Relaxed structures: Fm-3m SrTe(100) on F-43m BP(100)

1 cell of SrTe(100) on 2 of BP(100), with [01-1] along [001]; the film is strained by −4.2% and −4.2% in the plane and +1.1% along its normal. The learned potential PET-MAD placed the film on the substrate, for up to three pairs of terminations. DFT then relaxed up to 6 Å on each side of the interface, with the rest of the substrate held and the rest of the film rigid, and the same atoms of each slab alone.

The interface (20 B, 20 P, 6 Sr and 6 Te atoms), relaxed in r2SCAN+rVV10:
52
Lattice="3.201 3.201 0 -3.201 3.201 0 0 0 53.76" pbc="T T F"
B 3.195 3.197 6.618
P -0.001 1.741 6.892
P 0.002 4.653 6.895
B -1.598 1.602 8.091
B 1.6 1.599 8.088
P -1.596 3.201 9.234
P 1.599 3.201 9.233
B 0 0 10.358
B 0.001 3.202 10.359
P 0 1.601 11.489
P 0 4.802 11.489
B -1.601 1.601 12.621
B 1.601 1.601 12.621
P -1.6 3.201 13.753
P 1.6 3.201 13.753
B 0 0 14.885
B 0 3.201 14.885
P 0 1.601 16.016
P 0 4.802 16.016
B -1.601 1.601 17.148
B 1.601 1.601 17.148
P -1.6 3.201 18.28
P 1.6 3.201 18.28
B 0 0 19.412
B 0 3.201 19.412
P 0 1.601 20.543
P 0 4.802 20.543
B -1.601 1.601 21.675
B 1.601 1.601 21.675
P -1.601 3.2 22.807
P 1.601 3.2 22.807
B 0 3.197 23.942
B 0 6.399 23.939
P 0 1.597 25.073
P 0 4.799 25.071
B -1.6 4.793 26.209
B 1.599 4.793 26.209
P -1.647 3.199 27.363
P 1.646 3.199 27.363
B -0.001 3.109 28.308
Sr -0.001 5.874 29.95
Te -0.001 2.626 30.489
Te -0.005 5.987 33.63
Sr -0.005 2.791 33.777
Te -0.005 2.791 37.065
Sr -0.005 5.992 37.065
Sr -0.005 2.791 40.441
Te -0.005 5.992 40.441
Te 0 2.796 43.775
Sr -0.002 5.995 43.824
Sr -0.001 2.796 47.06
Te 0 5.999 47.212

The strained slab of Fm-3m SrTe(100) alone (6 Sr and 6 Te atoms), relaxed in r2SCAN+rVV10:
12
Lattice="3.201 3.201 0 -3.201 3.201 0 0 0 30.24" pbc="T T F"
Te -0.005 2.808 6.662
Sr -0.005 6.007 6.814
Sr -0.006 2.799 10.046
Te -0.006 6.002 10.098
Te -0.009 2.798 13.431
Sr -0.009 5.999 13.431
Sr -0.009 2.798 16.806
Te -0.009 5.999 16.806
Te -0.004 2.803 20.141
Sr -0.005 6.002 20.19
Sr -0.004 2.803 23.425
Te -0.004 6.006 23.578

The interface (20 B, 20 P, 6 Sr and 6 Te atoms), relaxed in r2SCAN+rVV10:
52
Lattice="3.201 3.201 0 -3.201 3.201 0 0 0 56" pbc="T T F"
P 0.001 4.794 6.635
B -1.128 4.801 8.105
B 1.129 4.803 8.108
P -1.6 3.201 9.084
P 1.602 3.201 9.082
B 0.001 0.044 10.238
B 0.001 3.156 10.239
P 0 1.599 11.389
P 0.001 4.801 11.351
B -1.601 1.601 12.501
B 1.601 1.601 12.501
P -1.6 3.201 13.633
P 1.6 3.201 13.633
B 0 0 14.765
B 0 3.201 14.765
P 0 1.601 15.897
P 0 4.802 15.897
B -1.601 1.601 17.028
B 1.601 1.601 17.028
P -1.6 3.201 18.16
P 1.6 3.201 18.16
B 0 0 19.292
B 0 3.201 19.292
P 0 1.601 20.424
P 0 4.802 20.424
B -1.601 1.601 21.555
B 1.601 1.601 21.555
P -1.6 3.201 22.687
P 1.6 3.201 22.687
B 0.001 0.014 23.821
B 0.001 3.187 23.821
P 0.009 4.801 24.912
P -0.004 1.601 24.995
B -1.527 4.802 26.064
B 1.529 4.802 26.122
P -1.612 3.246 27.252
P 1.589 3.157 27.252
B -0.018 0.585 28.205
B -0.019 2.618 28.205
P -0.429 1.603 29.717
Sr 0.801 4.851 31.976
Te 0.854 1.648 32.233
Te 0.758 4.838 35.465
Sr 0.755 1.636 35.56
Te 0.774 1.636 38.878
Sr 0.774 4.837 38.878
Sr 0.774 1.636 42.253
Te 0.774 4.837 42.253
Te 0.778 1.641 45.588
Sr 0.777 4.84 45.637
Sr 0.778 1.641 48.873
Te 0.778 4.844 49.025
